Relaxed crystal structures

Nb4Ni2N (Fd-3m), relaxed in r2SCAN:
{"group": "Fd-3m", "origin": 2, "cell": {"a": 11.586}, "sites": [["Nb", "16c", 0, 0, 0], ["Nb", "48f", 0.4423, 0.125, 0.125], ["Ni", "32e", 0.2042, 0.2042, 0.2042], ["N", "16d", 0.5, 0.5, 0.5]]}

Nb4C2N (I4/mmm), relaxed in r2SCAN:
{"group": "I4/mmm", "cell": {"a": 4.433, "c": 8.826}, "sites": [["Nb", "4c", 0, 0.5, 0], ["Nb", "4e", 0, 0, 0.2409], ["C", "4d", 0, 0.5, 0.25], ["N", "2a", 0, 0, 0]]}

Ti4C2N (C2/m), relaxed in r2SCAN:
{"group": "C2/m", "cell": {"a": 10.013, "b": 3.055, "c": 5.272, "beta": 101.01}, "sites": [["Ti", "4i", 0.1244, 0, 0.3879], ["Ti", "4i", 0.3645, 0, 0.139], ["C", "4i", 0.2529, 0, 0.753], ["N", "2d", 0, 0.5, 0.5]]}

V4C2N (R-3m), relaxed in r2SCAN:
{"group": "R-3m", "cell": {"a": 2.909, "c": 27.723}, "sites": [["V", "6c", 0, 0, 0.1253], ["V", "6c", 0, 0, 0.2882], ["C", "6c", 0, 0, 0.4211], ["N", "3a", 0, 0, 0]]}

V4C2N (C2/c), relaxed in r2SCAN:
{"group": "C2/c", "cell": {"a": 5.75, "b": 11.607, "c": 5.036, "beta": 124.77}, "sites": [["V", "8f", 0.2565, 0.1928, 0.248], ["V", "8f", 0.2711, 0.9325, 0.2766], ["N", "4e", 0, 0.314, 0.25], ["C", "4e", 0, 0.561, 0.25], ["C", "4e", 0, 0.8149, 0.25]]}

V4C2N (P63/mmc), relaxed in r2SCAN:
{"group": "P6_3/mmc", "cell": {"a": 2.851, "c": 19.083}, "sites": [["V", "4f", "1/3", "2/3", 0.058], ["V", "4f", "2/3", "1/3", 0.1806], ["C", "4e", 0, 0, 0.1158], ["N", "2b", 0, 0, 0.25]]}

V4C2N (P63/mmc), relaxed in r2SCAN:
{"group": "P6_3/mmc", "cell": {"a": 2.895, "c": 18.706}, "sites": [["V", "4f", "1/3", "2/3", 0.0615], ["V", "4f", "2/3", "1/3", 0.1804], ["C", "4e", 0, 0, 0.1174], ["N", "2c", "1/3", "2/3", 0.25]]}

V4C2N (Pnma), relaxed in r2SCAN:
{"group": "Pnma", "cell": {"a": 19.315, "b": 2.887, "c": 4.921}, "sites": [["V", "4c", 0.0577, 0.75, 0.092], ["V", "4c", 0.0615, 0.25, 0.5726], ["V", "4c", 0.1852, 0.75, 0.7526], ["V", "4c", 0.183, 0.25, 0.2554], ["C", "4c", 0.0005, 0.25, 0.2486], ["C", "4c", 0.1232, 0.75, 0.4154], ["N", "4c", 0.2518, 0.75, 0.0855]]}

V4C2N (P21/m), relaxed in r2SCAN:
{"group": "P2_1/m", "cell": {"a": 9.575, "b": 2.916, "c": 4.991, "beta": 100.44}, "sites": [["V", "2e", 0.8756, 0.25, 0.3859], ["V", "2e", 0.6248, 0.25, 0.616], ["V", "2e", 0.1149, 0.25, 0.1326], ["V", "2e", 0.3822, 0.25, 0.867], ["N", "2e", -0.0003, 0.25, 0.7509], ["C", "2e", 0.5007, 0.25, 0.2485], ["C", "2e", 0.249, 0.25, 0.4997]]}

V4C2N (P4122), relaxed in r2SCAN:
{"group": "P4_122", "cell": {"a": 5.779, "c": 8.263}, "sites": [["V", "8d", 0.2592, 0.9982, 0.0146], ["V", "8d", 0.2604, 0.5114, -0.0049], ["C", "4a", 0, 0.7561, 0], ["C", "4b", 0.5, 0.7573, 0], ["N", "4b", 0.5, 0.2502, 0]]}

V4C2N (P2/c), relaxed in r2SCAN:
{"group": "P2/c", "cell": {"a": 5.006, "b": 5.832, "c": 5.05, "beta": 110.51}, "sites": [["V", "4g", 0.2691, 0.1339, -0.0107], ["V", "4g", 0.2533, 0.388, 0.5123], ["C", "2f", 0.5, 0.8786, 0.25], ["C", "2f", 0.5, 0.3694, 0.25], ["N", "2e", 0, 0.6276, 0.25]]}
